Relaxed point defects in TeS4Cd5 (I-4)

Each is one defect in a periodic cell, named by the atoms that it adds and removes. Nearby atoms may have rearranged, and its site needn't be the most stable one. Unless it was free, the lattice is the bulk crystal's, which may come from another functional.

One S vacancy (Cd25S19Te5, charge +2), relaxed in r2SCAN+rVV10:
49
Lattice="0 9.4469 -5.9807 9.4469 0 -5.9807 -4.7234 -4.7234 -8.9711" pbc="T T T"
S 1.819 3.789 -17.97
Cd 3.672 2.754 -16.617
Cd -0.012 4.638 -16.451
S 2.85 0.943 -15.014
Te 4.762 4.7 -14.996
Te 4.692 -4.64 -14.907
S -0.964 2.868 -14.933
Cd 0.983 1.983 -13.604
Cd -2.751 3.699 -13.37
Cd 2.633 -3.661 -13.281
Cd 6.718 3.752 -13.302
Cd 2.804 5.653 -13.316
Cd 4.238 0.246 -13.115
S -3.846 1.832 -12
S 1.795 3.765 -11.966
S 7.618 5.683 -11.965
S 3.785 7.579 -12.005
S 3.78 -1.856 -11.914
Te 0.017 -0.082 -11.931
S 5.642 1.896 -11.944
S -1.868 5.561 -11.883
Cd -1.802 1.494 -10.669
Cd 5.769 -2.677 -10.569
Cd 3.685 2.823 -10.568
Cd 5.745 6.746 -10.642
Cd 0.057 4.749 -10.383
Cd 7.344 1.03 -10.293
Cd 2.024 -1.044 -10.223
S 0.995 -2.988 -8.994
S 2.95 0.944 -9.006
S 8.469 2.925 -9
Te 4.743 4.778 -8.955
S 0.946 6.627 -8.959
S 6.577 -0.931 -8.943
S -0.897 2.922 -8.89
Cd 1.105 1.973 -7.666
Cd -1.007 7.455 -7.586
Cd 4.729 -0.015 -7.466
Cd 2.707 5.75 -7.351
Cd 6.687 3.657 -7.321
Cd -0.545 -2.291 -7.223
Te -0.052 0.071 -5.97
S 5.629 1.828 -5.974
S 1.81 3.787 -6.034
Cd 3.655 2.745 -4.708
Cd 0.002 4.707 -4.546
Cd 2.041 -1.043 -4.411
S 2.97 0.912 -3.069
Cd 0.824 1.543 -2.077

One S vacancy (Cd25S19Te5, charge -2), relaxed in r2SCAN+rVV10:
49
Lattice="0 9.4469 -5.9807 9.4469 0 -5.9807 -4.7234 -4.7234 -8.9711" pbc="T T T"
S 1.851 3.837 -17.963
Cd 3.654 2.687 -16.556
Cd -0.043 4.741 -16.48
Te 4.83 4.744 -15.016
S 2.763 0.986 -14.868
S -1.017 2.92 -14.928
Cd 5.105 0.256 -13.791
Cd 0.85 1.93 -13.491
Cd 2.756 5.701 -13.402
Cd 2.776 -3.618 -13.3
Cd 6.792 3.663 -13.288
Cd -2.831 3.704 -13.249
S 3.886 -1.621 -12.154
S 1.832 3.787 -11.985
S -1.815 5.699 -12.049
S 3.802 7.585 -12.01
S -3.803 1.801 -11.895
S 7.64 5.632 -11.91
S 5.733 1.904 -11.79
Te -0.281 0.062 -11.718
Cd 5.747 -2.637 -10.744
Cd 3.691 2.747 -10.582
Cd 5.754 6.755 -10.603
Cd 2.021 -0.999 -10.488
Cd -0.058 4.705 -10.503
Cd 7.632 1.063 -10.259
Cd -3.212 -2.578 -10.194
Cd -2.511 0.8 -9.754
S 1.034 -2.883 -9.059
S 6.575 -0.923 -9
S 2.879 0.919 -8.987
S -0.923 2.867 -8.992
S 0.926 6.542 -9.002
Te 4.765 4.743 -8.913
S 8.779 2.807 -8.759
Cd -1.398 -2.137 -8.211
Cd 0.966 1.922 -7.597
Cd -1.043 7.395 -7.622
Cd 4.745 0.026 -7.486
Cd 6.857 3.694 -7.316
Cd 2.686 5.746 -7.315
Te -0.195 -0.212 -6.209
Te 9.402 -0.003 -6.031
S 5.651 1.878 -5.957
S 1.819 3.742 -5.988
Cd 1.884 -1.047 -4.515
Cd 3.707 2.756 -4.541
Cd 0.024 4.666 -4.393
S 2.843 0.825 -3.116

One S vacancy (Cd25S19Te5, charge -1, atomic moments summing to 0.5 μB), relaxed in r2SCAN+rVV10:
49
Lattice="0 9.4469 -5.9807 9.4469 0 -5.9807 -4.7234 -4.7234 -8.9711" pbc="T T T"
S 1.853 3.829 -17.975
Cd 3.667 2.716 -16.567
Cd -0.031 4.709 -16.48
Te 4.753 4.777 -14.985
S 2.851 0.96 -14.887
S -0.98 2.881 -14.932
Cd 5.063 0.155 -13.722
Cd 0.923 1.933 -13.518
Cd 2.676 5.755 -13.369
Cd 2.783 -3.633 -13.315
Cd 6.773 3.716 -13.314
Cd -2.763 3.639 -13.209
S 3.887 -1.654 -12.122
S -1.826 5.719 -12.075
S 1.819 3.789 -11.981
S 3.772 7.614 -11.981
S 5.737 1.879 -11.874
S 7.661 5.668 -11.932
Te -0.24 0.045 -11.779
S -3.776 1.758 -11.832
Cd 5.757 -2.652 -10.701
Cd 3.698 2.727 -10.618
Cd 5.75 6.751 -10.627
Cd 2.012 -1.004 -10.469
Cd -0.084 4.683 -10.504
Cd 7.602 1.064 -10.267
Cd -3.307 -2.505 -10.223
Cd -2.412 0.641 -9.823
Te -4.676 -4.705 -8.978
S 0.93 -2.859 -9.046
S 6.579 -0.909 -8.985
S 2.872 0.925 -9.003
S -1.002 2.804 -9.027
Te 4.771 4.726 -8.952
S 0.915 6.52 -9.002
S 8.753 2.824 -8.783
Cd -1.385 -2.011 -8.1
Cd 0.953 1.954 -7.64
Cd -1.008 7.457 -7.619
Cd 4.724 0.025 -7.489
Cd 6.832 3.693 -7.327
Cd 2.7 5.727 -7.337
Te -0.149 -0.164 -6.169
S 5.663 1.863 -5.964
S 1.81 3.741 -6.004
Cd 3.703 2.738 -4.582
Cd 1.896 -1.027 -4.434
Cd 0.027 4.684 -4.412
S 2.831 0.888 -3.039

One Te vacancy (Cd25S20Te4, charge +2), relaxed in r2SCAN+rVV10:
49
Lattice="0 9.4469 -5.9807 9.4469 0 -5.9807 -4.7234 -4.7234 -8.9711" pbc="T T T"
S 1.847 3.758 -17.965
Cd 3.722 2.768 -16.56
Cd 0.026 4.708 -16.42
S 2.886 0.97 -14.974
S -0.99 2.89 -14.965
Te 4.758 4.745 -14.92
Cd 1.017 1.997 -13.621
Cd 4.703 0.054 -13.482
Cd 6.739 3.671 -13.276
Cd 2.715 5.744 -13.31
Cd 2.386 -3.524 -13.031
Cd -2.377 3.515 -13.003
S 3.816 -1.813 -11.985
Te -0.02 -0.017 -11.972
S 1.814 3.784 -11.99
S -1.833 5.695 -11.978
S 3.763 7.611 -11.953
S -3.814 1.805 -11.95
S 5.655 1.827 -11.946
S 7.615 5.689 -11.937
Cd -3.49 -2.383 -10.922
Cd 5.729 -2.719 -10.606
Cd 3.688 2.738 -10.638
Cd 5.694 6.715 -10.624
Cd 0.045 4.746 -10.467
Cd 7.466 1.024 -10.363
Cd 2.021 -0.984 -10.314
Cd -1.996 1.018 -10.267
S 0.974 -2.893 -9.004
S -2.912 -0.981 -8.959
S 6.551 -0.898 -8.976
S 2.918 0.955 -8.993
S -0.94 2.923 -8.976
S 8.498 2.879 -8.957
Te 4.723 4.714 -8.977
S 0.957 6.584 -8.93
Cd -1.228 7.094 -7.905
Cd -0.973 -2.017 -7.672
Cd 1.025 1.987 -7.673
Cd 4.68 -0.032 -7.472
Cd 6.728 3.745 -7.328
Cd 2.727 5.681 -7.314
Te -0.014 -0.002 -6.027
S 5.724 1.803 -6.023
S 1.827 3.736 -5.991
Cd 3.735 2.698 -4.696
Cd 0.009 4.697 -4.521
Cd 1.964 -1.018 -4.384
S 2.928 0.898 -3.015

One Te vacancy (Cd25S20Te4, charge -2), loosely relaxed in r2SCAN+rVV10:
49
Lattice="0 9.4469 -5.9807 9.4469 0 -5.9807 -4.7234 -4.7234 -8.9711" pbc="T T T"
S 1.925 3.79 -18.004
Cd 3.79 2.696 -16.665
Cd 0.067 4.699 -16.531
S 2.905 0.979 -14.954
S -0.959 2.955 -14.958
Te 4.749 4.732 -14.954
Cd 3.041 -4.369 -14.059
Cd -2.99 4.361 -13.977
Cd 0.995 2.068 -13.61
Cd 4.728 -0.079 -13.445
Cd 6.753 3.69 -13.277
Cd 2.71 5.749 -13.315
Cd 8.302 7.912 -13.021
S 3.766 -2.122 -12.251
S -3.746 2.076 -12.241
Te 0.002 0.006 -12.001
S -1.823 5.7 -12.012
S 5.661 1.798 -11.917
S 1.767 3.851 -11.895
S 7.685 5.564 -11.86
S 3.781 7.599 -11.911
Cd 5.721 -2.678 -10.707
Cd 3.669 2.712 -10.614
Cd 5.778 6.667 -10.572
Cd 2.095 -1.191 -10.548
Cd -2.095 1.171 -10.508
Cd -0.061 4.921 -10.345
Cd 7.466 1.064 -10.201
Cd -3.575 -3.221 -9.976
S -2.885 -0.814 -9.073
S 2.835 0.828 -9.079
S 0.94 -2.877 -8.998
S 6.538 -0.97 -8.985
S -0.936 2.916 -9
Te 4.677 4.695 -8.889
S 8.711 2.713 -8.694
S 0.74 6.758 -8.714
Cd -1.05 -1.92 -7.672
Cd 1.023 1.976 -7.667
Cd 4.691 -0.005 -7.516
Cd 6.787 3.66 -7.297
Cd 2.62 5.799 -7.268
S 5.687 1.774 -5.982
S 1.812 3.748 -5.974
Te 0.01 0.02 -5.942
Cd 3.716 2.666 -4.645
Cd 0.04 4.624 -4.283
Cd 1.995 -1.053 -4.244
S 2.873 0.947 -2.958

One Te vacancy (Cd25S20Te4, charge -1, atomic moments summing to 0.5 μB), relaxed in r2SCAN+rVV10:
49
Lattice="0 9.4469 -5.9807 9.4469 0 -5.9807 -4.7234 -4.7234 -8.9711" pbc="T T T"
S 1.962 3.834 -18.055
Cd 3.76 2.705 -16.643
Cd 0.08 4.706 -16.552
S -1.061 3.006 -14.983
Te 4.749 4.743 -14.95
S 2.859 1.001 -14.942
Cd 3.237 -4.205 -13.92
Cd -3.153 4.197 -13.871
Cd 0.914 2.103 -13.629
Cd 4.713 -0.026 -13.451
Cd 6.766 3.722 -13.285
Cd 2.71 5.764 -13.314
Cd 8.419 7.825 -13.105
S 3.813 -2.075 -12.202
S -3.76 2.053 -12.202
S -1.894 5.67 -12.082
Te 0.008 0.003 -12.011
S 5.665 1.828 -11.925
S 1.76 3.849 -11.919
S 7.701 5.618 -11.861
S 3.783 7.608 -11.905
Cd 5.763 -2.664 -10.647
Cd 3.661 2.724 -10.62
Cd 5.775 6.69 -10.566
Cd 2.094 -1.161 -10.519
Cd -2.079 1.118 -10.486
Cd -0.106 4.864 -10.419
Cd 7.457 1.052 -10.239
Cd -3.717 -3.152 -10.099
S -2.921 -0.876 -9.067
S 2.878 0.838 -9.06
S 0.944 -2.882 -9.012
S -0.942 2.895 -9.001
S 6.606 -0.953 -8.911
Te 4.694 4.7 -8.898
S 0.752 6.695 -8.768
S 8.664 2.737 -8.728
Cd -1.045 -1.94 -7.689
Cd 1.034 1.97 -7.674
Cd 4.715 0.006 -7.478
Cd 6.76 3.668 -7.269
Cd 2.635 5.768 -7.285
Te 0.002 0.009 -5.964
S 1.858 3.715 -5.965
S 5.789 1.727 -5.926
Cd 3.757 2.62 -4.612
Cd 1.979 -1.061 -4.265
Cd 0.071 4.621 -4.323
S 2.824 0.923 -2.916

One Cd vacancy (Cd24S20Te5, charge -1, atomic moments summing to 0.6 μB), relaxed in r2SCAN+rVV10:
49
Lattice="0 9.4469 -5.9807 9.4469 0 -5.9807 -4.7234 -4.7234 -8.9711" pbc="T T T"
S 1.908 3.772 -17.868
Cd 3.812 2.741 -16.49
Cd 5.795 6.646 -16.502
Cd 0.016 4.724 -16.435
S 2.919 0.89 -14.944
S -0.937 2.884 -14.941
Te 5.059 4.57 -14.715
Cd 1.045 1.979 -13.611
Cd 4.766 -0.015 -13.375
Cd 2.726 -3.724 -13.309
Cd -2.737 3.695 -13.301
Cd 2.875 5.686 -13.281
S 5.648 1.957 -12.121
S 7.468 5.565 -12.125
S -3.802 1.789 -11.998
S 1.847 3.77 -11.977
S -1.813 5.67 -11.998
S 3.823 -1.912 -11.883
Te -0.011 -0.02 -11.948
S 3.822 7.628 -11.922
Cd -3.711 -2.686 -10.657
Cd 3.755 2.65 -10.663
Cd 5.858 6.72 -10.622
Cd 7.321 1.102 -10.452
Cd -0.01 4.658 -10.462
Cd 2.022 -1.018 -10.3
Cd -2.001 1.104 -10.278
S -2.874 -0.941 -8.995
S 6.553 -0.882 -9.006
S 8.491 2.892 -9.021
Te 4.698 4.732 -8.994
S 0.904 6.568 -8.988
S 1.045 -2.938 -8.927
S 2.829 0.975 -8.945
S -1.135 3.023 -8.933
Cd 0.859 2.103 -7.705
Cd -0.981 -1.995 -7.645
Cd -1.087 7.391 -7.594
Cd 4.703 0.008 -7.493
Cd 6.718 3.702 -7.37
Cd 2.689 5.753 -7.349
Te -0.006 0.038 -6
S 5.661 1.836 -5.969
S 1.784 3.799 -6.001
Cd 3.662 2.733 -4.67
Cd -0.159 4.771 -4.61
Cd 1.983 -1.024 -4.353
S 2.909 0.936 -3.003
Te 0.004 0.008 -0.036

One interstitial S atom (Cd25S21Te5, charge -2), loosely relaxed in r2SCAN+rVV10:
51
Lattice="0 9.4469 -5.9807 9.4469 0 -5.9807 -4.7234 -4.7234 -8.9711" pbc="T T T"
S 1.752 3.765 -17.986
Cd 3.612 2.62 -16.674
Cd 5.805 6.666 -16.567
Cd 0.046 4.759 -16.397
S 2.869 0.854 -14.98
S -0.84 2.869 -14.957
Te 4.261 4.631 -14.952
Cd 1.128 2.078 -13.596
Cd 6.7 3.839 -13.46
Cd 4.72 0.02 -13.45
Cd -2.7 3.677 -13.416
Cd 2.739 -3.724 -13.26
Cd 2.501 5.792 -13.217
S -1.823 5.688 -12.307
S 5.608 1.947 -12.079
S 3.853 -1.857 -11.967
Te 0.077 0.024 -12.009
S 3.803 7.619 -12.011
Te 9.37 9.366 -11.982
S -3.741 1.884 -11.937
S 1.739 3.808 -11.839
S 7.624 5.627 -11.736
Cd -3.703 -2.841 -10.592
Cd 3.685 2.722 -10.629
Cd 5.683 6.665 -10.604
Cd 2.087 -1.01 -10.356
Cd -1.973 0.957 -10.365
Cd 7.383 1.195 -10.436
Cd -0.094 4.725 -10.363
S -3.005 -0.938 -9.064
S 6.49 -0.659 -9.076
S -1.969 5.632 -9.072
S 0.89 -2.766 -9.004
S 2.892 0.948 -8.982
S -0.873 2.574 -8.872
S 8.574 2.865 -8.935
Te 4.786 4.62 -8.928
S 1.228 6.611 -8.917
Cd -1.091 -1.862 -7.73
Cd -1.03 7.415 -7.697
Cd 4.743 0.033 -7.496
Cd 1.058 1.871 -7.507
Cd 6.774 3.569 -7.303
Cd 2.826 5.685 -7.278
Te 0.009 -0.084 -5.857
S 5.653 1.797 -5.9
S 1.825 3.767 -5.949
Cd 3.709 2.768 -4.624
Cd 0.036 4.738 -4.391
Cd 2.152 -1.002 -4.287
S 2.96 0.998 -2.964

One interstitial S atom (Cd25S21Te5, charge -1, atomic moments summing to 0.6 μB), relaxed in r2SCAN+rVV10:
51
Lattice="0 9.4469 -5.9807 9.4469 0 -5.9807 -4.7234 -4.7234 -8.9711" pbc="T T T"
S 1.817 3.779 -17.96
Cd 3.7 2.657 -16.676
Cd 0.04 4.736 -16.419
S 7.096 5.477 -15.073
S 2.874 0.916 -14.998
S -0.891 2.858 -14.991
Te 4.355 4.663 -14.888
Cd 1.076 2.064 -13.618
Cd 4.732 0.033 -13.513
Cd -2.705 3.73 -13.432
Cd 2.77 -3.743 -13.316
Cd 6.859 3.686 -13.26
Cd 2.55 5.82 -13.137
S -1.759 5.734 -12.306
S 3.839 -1.838 -12.024
Te 0.094 0.005 -12
S 5.599 1.888 -12.017
Te 9.363 9.312 -12.045
S -3.673 1.918 -11.925
S 1.689 3.809 -11.873
S 3.799 7.651 -11.927
S 7.661 5.625 -11.732
Cd 5.896 -2.552 -10.783
Cd 3.634 2.744 -10.652
Cd -3.714 -2.829 -10.583
Cd 5.717 6.687 -10.57
Cd 2.101 -1.028 -10.356
Cd 7.432 1.225 -10.381
Cd -0.228 4.692 -10.384
Cd -1.914 0.984 -10.346
S -2.949 -0.931 -9.069
S 6.533 -0.671 -9.063
S 0.973 -2.83 -9.009
S 2.941 0.925 -9
S 8.563 2.928 -8.907
Te 4.718 4.655 -8.945
S 0.992 6.521 -8.941
S -0.787 2.615 -8.848
Cd -0.992 -1.851 -7.791
Cd -1.18 7.311 -7.715
Cd 4.753 0.017 -7.474
Cd 1.158 1.87 -7.499
Cd 6.723 3.636 -7.301
Cd 2.72 5.697 -7.313
Te -0.001 -0.053 -5.882
S 5.663 1.809 -5.917
S 1.846 3.765 -5.927
Cd 3.716 2.724 -4.595
Cd 0.097 4.767 -4.36
Cd 2.031 -1.054 -4.253
S 2.924 0.94 -2.965

One interstitial Te atom (Cd25S20Te6, charge -2), loosely relaxed in r2SCAN+rVV10:
51
Lattice="0 9.4469 -5.9807 9.4469 0 -5.9807 -4.7234 -4.7234 -8.9711" pbc="T T T"
S 1.917 3.811 -17.978
Cd 3.719 2.606 -16.626
Cd 0.154 4.752 -16.4
Te 6.376 5.009 -15.353
S 2.796 0.597 -15.244
S -0.863 2.96 -14.938
Te 3.593 3.764 -14.121
Cd 4.672 0.11 -13.656
Cd 1.267 2.265 -13.706
Cd 2.855 -3.74 -13.408
Cd -2.675 3.958 -13.398
Cd 6.833 3.513 -13.033
Cd 2.293 5.883 -12.971
S -1.697 6.014 -12.409
S 3.764 -1.758 -12.119
Te 0.141 0.222 -12.074
S -3.651 2.045 -11.971
S 3.833 7.604 -11.915
S 5.605 1.674 -11.837
S 7.689 5.596 -11.781
S 1.33 3.959 -11.544
Cd 5.918 -2.309 -11.023
Cd 3.508 2.874 -10.813
Cd -3.673 -2.803 -10.589
Cd 5.781 6.703 -10.549
Cd 2.086 -0.871 -10.422
Cd 7.609 1.058 -10.423
Cd -1.841 1.234 -10.365
Cd -0.405 4.8 -10.032
S -2.938 -0.778 -9.225
S 1.066 -2.731 -9.081
S 8.679 2.881 -9.084
S 6.595 -0.765 -9.046
S 3.039 1.001 -9.041
Te 4.733 4.644 -9.01
S 1.043 6.602 -8.775
S -0.733 2.552 -8.551
Cd -0.963 -1.693 -8.017
Cd -1.281 7.107 -7.816
Cd 4.739 -0.067 -7.509
Cd 6.733 3.355 -7.528
Cd 1.346 1.873 -7.407
Cd 2.86 5.756 -7.252
Te -0.066 9.271 -6.166
S 5.648 1.717 -5.952
Te 0.174 -0.153 -5.913
S 1.98 3.811 -5.885
Cd 3.861 2.795 -4.527
Cd 0.201 4.851 -4.389
Cd 2.134 -1.052 -4.162
S 3.024 0.989 -2.94

One interstitial Te atom (Cd25S20Te6, charge -1, atomic moments summing to 0.6 μB), loosely relaxed in r2SCAN+rVV10:
51
Lattice="0 9.4469 -5.9807 9.4469 0 -5.9807 -4.7234 -4.7234 -8.9711" pbc="T T T"
S 1.894 3.798 -17.953
Cd 3.708 2.584 -16.645
Cd 0.116 4.751 -16.387
Te 6.129 4.645 -15.695
S 2.795 0.68 -15.137
Te -4.684 4.723 -14.974
S -0.88 2.946 -14.925
Te 3.692 3.848 -14.08
Cd 1.221 2.208 -13.663
Cd 4.69 0.126 -13.584
Cd 2.801 -3.699 -13.311
Cd -2.629 3.862 -13.265
Cd 6.893 3.539 -13.169
Cd 2.271 5.948 -12.968
S -1.618 5.971 -12.313
S 3.803 -1.739 -12.064
Te 0.099 0.153 -12.05
S -3.73 1.874 -12.055
S 5.69 1.734 -11.868
S 7.636 5.629 -11.925
S 3.812 7.636 -11.892
S 1.422 3.892 -11.62
Cd 5.938 -2.341 -10.946
Cd 3.608 2.869 -10.806
Cd -3.652 -2.707 -10.603
Cd 5.781 6.711 -10.578
Cd 2.081 -0.873 -10.406
Cd -1.908 1.191 -10.399
Cd 7.576 1.008 -10.349
Cd -0.428 4.802 -10.173
S 1.028 -2.727 -9.075
S -2.922 -0.77 -9.133
S 3.109 0.985 -9.065
S 6.657 -0.888 -8.973
S 8.603 2.879 -9.029
Te 4.736 4.683 -9.002
S 0.985 6.547 -8.864
S -0.697 2.631 -8.709
Cd -0.941 -1.674 -7.931
Cd -1.019 7.391 -7.597
Cd 4.774 -0.075 -7.497
Cd 1.367 1.906 -7.531
Cd 6.697 3.438 -7.445
Cd 2.823 5.773 -7.281
S 1.964 3.796 -5.952
Te 0.171 -0.036 -5.941
S 5.654 1.718 -5.937
Cd 3.805 2.759 -4.553
Cd 0.095 4.728 -4.518
Cd 2.08 -1.034 -4.182
S 2.986 0.974 -2.931

S in place of one Cd atom (Cd24S21Te5, charge +2), loosely relaxed in r2SCAN+rVV10:
50
Lattice="0 9.4469 -5.9807 9.4469 0 -5.9807 -4.7234 -4.7234 -8.9711" pbc="T T T"
S 1.921 3.768 -17.853
Cd 3.716 2.567 -16.529
Cd 0.011 4.736 -16.431
S -0.923 2.885 -14.968
S 2.894 0.882 -14.879
Te 4.949 4.658 -14.874
Cd 1.004 1.986 -13.616
S 6.997 3.868 -13.475
Cd 4.702 -0.121 -13.364
Cd -2.709 3.654 -13.354
Cd 2.688 -3.736 -13.326
Cd 2.797 5.714 -13.197
S 7.685 5.468 -12.415
S -3.829 1.804 -12.002
S 5.503 1.783 -11.979
S 1.811 3.765 -11.972
S -1.855 5.653 -12.046
S 3.826 7.665 -11.986
Te 9.405 9.368 -11.95
S 3.74 -1.954 -11.88
Te -0.015 0.083 -11.844
Cd 5.817 -2.67 -10.669
Cd -3.715 -2.788 -10.599
Cd 3.628 2.64 -10.619
Cd 0.055 4.921 -10.602
Cd 7.296 1.094 -10.395
Cd 5.541 6.826 -10.402
Cd 2.006 -1.035 -10.267
Cd -2.136 0.965 -10.29
S 6.486 -0.895 -9.008
S 8.49 2.837 -8.965
S -1.044 3.105 -8.967
Te 4.765 4.629 -8.998
S 1.027 6.616 -9.033
S 1.065 -2.965 -8.925
S -2.923 -1 -8.949
S 2.792 0.956 -8.92
Cd -0.959 7.603 -7.872
Cd -0.959 -2.026 -7.697
Cd 4.707 0.102 -7.489
Cd 0.984 2.009 -7.523
Cd 2.783 5.766 -7.387
Cd 6.763 3.686 -7.293
Te -0.1 0.006 -5.982
S 1.881 3.824 -6.019
S 5.643 1.863 -5.934
Cd 3.728 2.799 -4.571
Cd 2.014 -0.906 -4.411
Cd 0.113 4.561 -4.426
S 2.926 0.971 -2.986

S in place of one Cd atom (Cd24S21Te5, charge +1, atomic moments summing to 0.6 μB), loosely relaxed in r2SCAN+rVV10:
50
Lattice="0 9.4469 -5.9807 9.4469 0 -5.9807 -4.7234 -4.7234 -8.9711" pbc="T T T"
S 1.864 3.707 -17.937
Cd 5.698 6.679 -16.56
Cd 3.69 2.651 -16.518
Cd 0.01 4.714 -16.457
S -0.936 2.875 -14.973
S 2.85 0.88 -14.928
Te 4.873 4.605 -14.84
Cd 0.994 1.975 -13.612
Cd 4.637 -0.126 -13.383
Cd 2.676 -3.76 -13.329
Cd -2.707 3.655 -13.334
Cd 2.785 5.68 -13.283
S 7.33 3.765 -13.225
S 7.843 5.543 -12.3
S -3.826 1.83 -11.955
S 5.435 1.783 -12.024
S 1.757 3.785 -11.973
S -1.913 5.678 -12.019
S 3.818 7.629 -12.018
Te 9.421 9.397 -11.962
S 3.701 -1.959 -11.894
Te -0.036 0.122 -11.794
Cd 3.573 2.62 -10.653
Cd -3.723 -2.758 -10.624
Cd 0.021 4.967 -10.595
Cd 5.632 6.715 -10.562
Cd 7.234 1.116 -10.448
Cd 1.987 -1.052 -10.259
Cd -2.13 1.083 -10.201
S -2.957 -0.957 -8.968
S 6.507 -0.907 -9.044
S 8.496 2.84 -9.021
Te 4.76 4.602 -9.049
S 1.052 6.64 -9.034
S 0.975 -2.957 -8.925
S 2.844 0.918 -8.918
S -0.884 3.158 -8.873
Cd -0.959 7.6 -7.863
Cd -1.031 -2.007 -7.678
Cd 4.76 0.067 -7.484
Cd 1.067 1.991 -7.506
Cd 2.802 5.734 -7.403
Cd 6.769 3.668 -7.346
Te -0.113 0.017 -5.983
S 1.921 3.822 -5.984
S 5.644 1.873 -5.942
Cd 3.763 2.823 -4.533
Cd 0.079 4.647 -4.462
Cd 2.022 -0.902 -4.447
S 2.919 0.97 -2.996

Te in place of one Cd atom (Cd24S20Te6, charge +2), loosely relaxed in r2SCAN+rVV10:
50
Lattice="0 9.4469 -5.9807 9.4469 0 -5.9807 -4.7234 -4.7234 -8.9711" pbc="T T T"
S 1.896 3.795 -17.847
Cd 3.702 2.58 -16.578
Cd -0.016 4.735 -16.436
S -0.941 2.887 -14.969
Te 4.708 -4.698 -14.945
S 2.887 0.892 -14.916
Te 4.913 4.64 -14.821
Cd 0.986 1.976 -13.633
Cd 4.666 -0.181 -13.472
Cd -2.72 3.683 -13.36
Cd 2.689 -3.72 -13.304
Te 6.928 3.6 -13.197
Cd 2.744 5.777 -13.191
S -3.801 1.838 -11.99
S 1.825 3.765 -12.015
S -1.824 5.652 -12.039
S 7.599 5.802 -12.022
S 3.795 -1.936 -11.867
Te 0.027 -0.014 -11.948
S 5.497 1.739 -11.945
S 3.808 7.665 -11.943
Cd -3.715 -2.734 -10.657
Cd 5.872 -2.677 -10.659
Cd 3.593 2.749 -10.553
Cd 0.056 4.851 -10.582
Cd 5.697 6.818 -10.515
Cd -2.059 0.91 -10.407
Cd 2.01 -1.036 -10.287
Cd 7.419 1.037 -10.322
S -0.926 2.905 -9.142
S -2.897 -0.978 -8.981
S 6.512 -0.91 -8.988
S 2.87 0.936 -8.963
S 8.489 2.908 -9
Te 4.752 4.718 -8.985
S 0.958 6.582 -9
S 1.041 -2.947 -8.944
Cd -0.971 -2.022 -7.694
Cd -0.965 7.592 -7.743
Cd 1.021 2.003 -7.628
Cd 4.717 0.06 -7.461
Cd 2.734 5.757 -7.359
Cd 6.727 3.673 -7.32
Te -0.052 0.016 -6.015
S 1.8 3.81 -6.029
S 5.649 1.849 -5.944
Cd 3.665 2.751 -4.648
Cd 0.006 4.72 -4.501
Cd 1.99 -0.958 -4.36
S 2.908 0.96 -3.003

Cd in place of one S atom (Cd26S19Te5, charge +4), relaxed in r2SCAN+rVV10:
50
Lattice="0 9.4469 -5.9807 9.4469 0 -5.9807 -4.7234 -4.7234 -8.9711" pbc="T T T"
S 1.82 3.809 -17.975
Cd 3.671 2.752 -16.675
Cd -0.017 4.661 -16.474
S 2.823 0.982 -15.065
S -0.968 2.897 -14.971
Te 4.791 4.628 -14.992
Cd 0.972 2.009 -13.653
Cd -2.741 3.529 -13.375
Cd 2.471 -3.64 -13.286
Cd 5.663 -2.895 -13.313
Cd 6.781 3.772 -13.276
Cd 2.88 5.669 -13.321
Cd 4.221 0.431 -13.163
S 3.849 -1.776 -11.981
Te 0.061 -0.071 -11.988
S -3.823 1.778 -11.956
S 1.817 3.777 -12.032
S 3.797 7.61 -12.03
S 5.67 1.949 -11.934
S -1.912 5.622 -11.9
S 7.639 5.717 -11.935
Cd 5.737 6.783 -10.659
Cd -1.753 1.46 -10.649
Cd 3.701 2.876 -10.588
Cd 0.211 4.69 -10.359
Cd 7.382 1.076 -10.332
Cd 5.698 -2.59 -10.244
Cd 1.897 -0.95 -10.132
S 1.079 -3.019 -9.027
S 2.996 0.974 -9.045
S 8.47 2.945 -8.996
Te 4.758 4.821 -8.988
S 1.004 6.647 -9.025
S 6.643 -0.802 -8.852
S -0.877 2.952 -8.912
Cd -1.07 7.183 -7.803
Cd 1.138 1.988 -7.699
Cd 4.708 0.044 -7.43
Cd 6.678 3.698 -7.362
Cd 2.737 5.751 -7.369
Cd -0.374 -2.304 -7.206
S 1.802 3.808 -6.072
Te 9.326 -0.037 -6.03
Te -0.05 0.097 -6.019
S 5.599 1.913 -5.997
Cd 3.611 2.776 -4.717
Cd 2.057 -0.98 -4.466
Cd 0.03 4.691 -4.549
S 2.982 0.936 -3.079
Cd 0.81 1.528 -2.165

Cd in place of one S atom (Cd26S19Te5, charge -2), relaxed in r2SCAN+rVV10:
50
Lattice="0 9.4469 -5.9807 9.4469 0 -5.9807 -4.7234 -4.7234 -8.9711" pbc="T T T"
S 1.835 3.873 -18.002
Cd 3.61 2.723 -16.628
Cd -0.004 4.662 -16.417
Te 4.914 4.675 -15.057
S 2.566 1.08 -14.979
S -1.034 2.914 -14.875
Cd 4.763 0.521 -13.831
Cd 0.778 1.916 -13.393
Cd 2.746 -3.541 -13.293
Cd 2.927 5.575 -13.335
Cd -2.798 3.708 -13.205
Cd 6.788 3.686 -13.208
S 3.887 -1.583 -12.168
S 1.819 3.77 -11.951
S -1.773 5.661 -11.978
S 3.835 7.543 -12.011
S -3.806 1.797 -11.876
Te 9.293 9.238 -11.905
S 5.568 1.935 -11.85
S 7.63 5.609 -11.848
Te -0.28 0.056 -11.591
Cd 5.719 -2.65 -10.77
Cd 5.761 6.753 -10.575
Cd 2.072 -0.994 -10.454
Cd 3.628 2.775 -10.485
Cd 7.426 0.967 -10.399
Cd -0.007 4.731 -10.444
Cd -2.43 1.192 -9.726
S 1.317 -3.04 -9.117
S 6.537 -0.976 -8.998
S 8.505 2.752 -8.962
Cd -3.063 -1.338 -8.911
S 2.902 0.903 -8.934
Te 4.718 4.774 -8.888
S 0.947 6.547 -8.936
S -0.812 2.964 -8.834
Cd -0.797 -2.272 -7.985
Cd -1.11 7.288 -7.655
Cd 1.06 1.911 -7.502
Cd 4.763 0.002 -7.449
Cd 6.798 3.673 -7.317
Cd 2.67 5.737 -7.239
Te -0.082 -0.183 -6.078
S 5.617 1.884 -5.936
S 1.853 3.739 -5.903
Cd 1.967 -1.127 -4.468
Cd 3.741 2.797 -4.463
Cd 0.025 4.648 -4.376
S 2.955 0.76 -3.111
Cd 1.007 1.578 -1.748
